Relaxed structures: R-3m Sb2Te3(0001) on I-42d CuPN2(100)

2 cells of Sb2Te3(0001) on 1 of CuPN2(100), with [1-210] along [010]; the film is strained by +3.9% and +3.4% in the plane and −5.0% along its normal. The learned potential PET-MAD placed the film on the substrate, for up to three pairs of terminations. DFT then relaxed up to 6 Å on each side of the interface, with the rest of the substrate held and the rest of the film rigid, and the same atoms of each slab alone.

The interface (16 Cu, 32 N, 16 P, 12 Sb and 18 Te atoms), relaxed in r2SCAN+rVV10:
94
Lattice="4.45 0 0 0 7.6672 0 0 0 60.48" pbc="T T F"
P 0.564 3.765 6.885
Cu 3.818 0.855 7.518
N 3.849 2.812 7.509
N 1.563 0.782 7.905
N 0.882 5.031 7.923
Cu 2.503 3.93 8.241
N 3.415 6.768 8.416
Cu 0.781 2.259 8.87
P 0.062 5.788 9.104
P 2.212 7.639 9.13
N 1.161 6.663 9.984
N 3.718 4.751 10.143
N 2.987 0.949 10.255
N 1.139 2.889 10.632
Cu 0.006 0.046 11.297
P 2.256 1.918 11.311
P 4.449 3.833 11.289
Cu 2.282 5.669 11.314
N 3.347 2.889 12.088
N 1.489 0.958 12.425
N 0.736 4.792 12.425
N 3.337 6.709 12.802
P 2.225 0 13.538
Cu 0 1.917 13.538
Cu 2.225 3.834 13.538
P 0 5.75 13.538
N 1.113 6.709 14.274
N 2.961 0.958 14.65
N 3.714 4.792 14.65
N 1.113 2.875 15.027
Cu 0 0 15.763
P 2.225 1.917 15.763
P 0 3.834 15.763
Cu 2.225 5.75 15.763
N 3.337 2.875 16.499
N 1.489 0.958 16.875
N 0.736 4.792 16.875
N 3.337 6.709 17.252
P 2.225 0 17.988
Cu 0 1.917 17.988
Cu 2.225 3.834 17.988
P 0 5.75 17.988
N 1.113 6.709 18.724
N 2.961 0.958 19.1
N 3.714 4.792 19.1
N 1.09 2.864 19.447
Cu 0.008 0.077 20.234
P 2.208 1.918 20.23
P 4.428 3.801 20.23
Cu 2.188 5.704 20.222
N 3.295 2.888 20.939
N 1.464 0.976 21.307
N 0.737 4.741 21.347
N 3.329 6.719 21.541
P 2.216 0 22.385
P 4.403 5.801 22.418
Cu 2.281 3.822 22.47
N 1.117 6.705 23.1
N 3.109 0.78 23.457
N 3.586 4.952 23.516
P 2.859 2.129 24.222
Cu 0.184 3.583 24.225
Cu 2.037 5.583 24.489
N 1.51 2.571 24.862
Te 3.912 1.18 26.933
Te 1.648 5.206 26.892
Sb 3.8 3.783 28.515
Sb 1.71 7.653 28.564
Te 1.662 2.623 30.419
Te 3.877 6.362 30.474
Sb 3.876 1.31 32.371
Sb 1.651 5.143 32.371
Te 1.649 0.036 34
Te 3.875 3.869 34
Te 1.652 2.583 36.809
Te 3.877 6.417 36.809
Sb 3.876 1.308 38.434
Sb 1.651 5.142 38.434
Te 1.651 0.032 40.331
Te 3.876 3.865 40.331
Sb 1.651 2.587 42.23
Sb 3.876 6.421 42.23
Te 3.875 1.313 43.86
Te 1.649 5.147 43.86
Te 1.652 0.027 46.668
Te 3.877 3.861 46.668
Sb 1.651 2.586 48.294
Sb 3.876 6.42 48.294
Te 3.877 1.317 50.192
Te 1.652 5.151 50.192
Sb 1.654 0.045 52.111
Sb 3.879 3.879 52.111
Te 1.655 2.606 53.734
Te 3.88 6.439 53.734

The strained slab of R-3m Sb2Te3(0001) alone (12 Sb and 18 Te atoms), relaxed in r2SCAN+rVV10:
30
Lattice="4.45 0 0 0 7.6672 0 0 0 40.32" pbc="T T F"
Te 3.7 1.307 6.739
Te 1.475 5.141 6.739
Sb 1.476 0.035 8.364
Sb 3.701 3.868 8.364
Te 1.474 2.599 10.276
Te 3.699 6.433 10.276
Sb 3.7 1.33 12.199
Sb 1.475 5.163 12.199
Te 1.473 0.056 13.829
Te 3.698 3.889 13.829
Te 1.475 2.603 16.637
Te 3.7 6.436 16.637
Sb 3.7 1.328 18.263
Sb 1.475 5.162 18.263
Te 1.474 0.052 20.16
Te 3.699 3.885 20.16
Sb 1.475 2.607 22.059
Sb 3.7 6.441 22.059
Te 3.698 1.333 23.688
Te 1.473 5.167 23.688
Te 1.475 0.047 26.497
Te 3.7 3.881 26.497
Sb 1.475 2.606 28.122
Sb 3.7 6.44 28.122
Te 3.701 1.337 30.02
Te 1.476 5.171 30.02
Sb 1.477 0.065 31.939
Sb 3.702 3.899 31.939
Te 1.479 2.626 33.562
Te 3.704 6.459 33.562
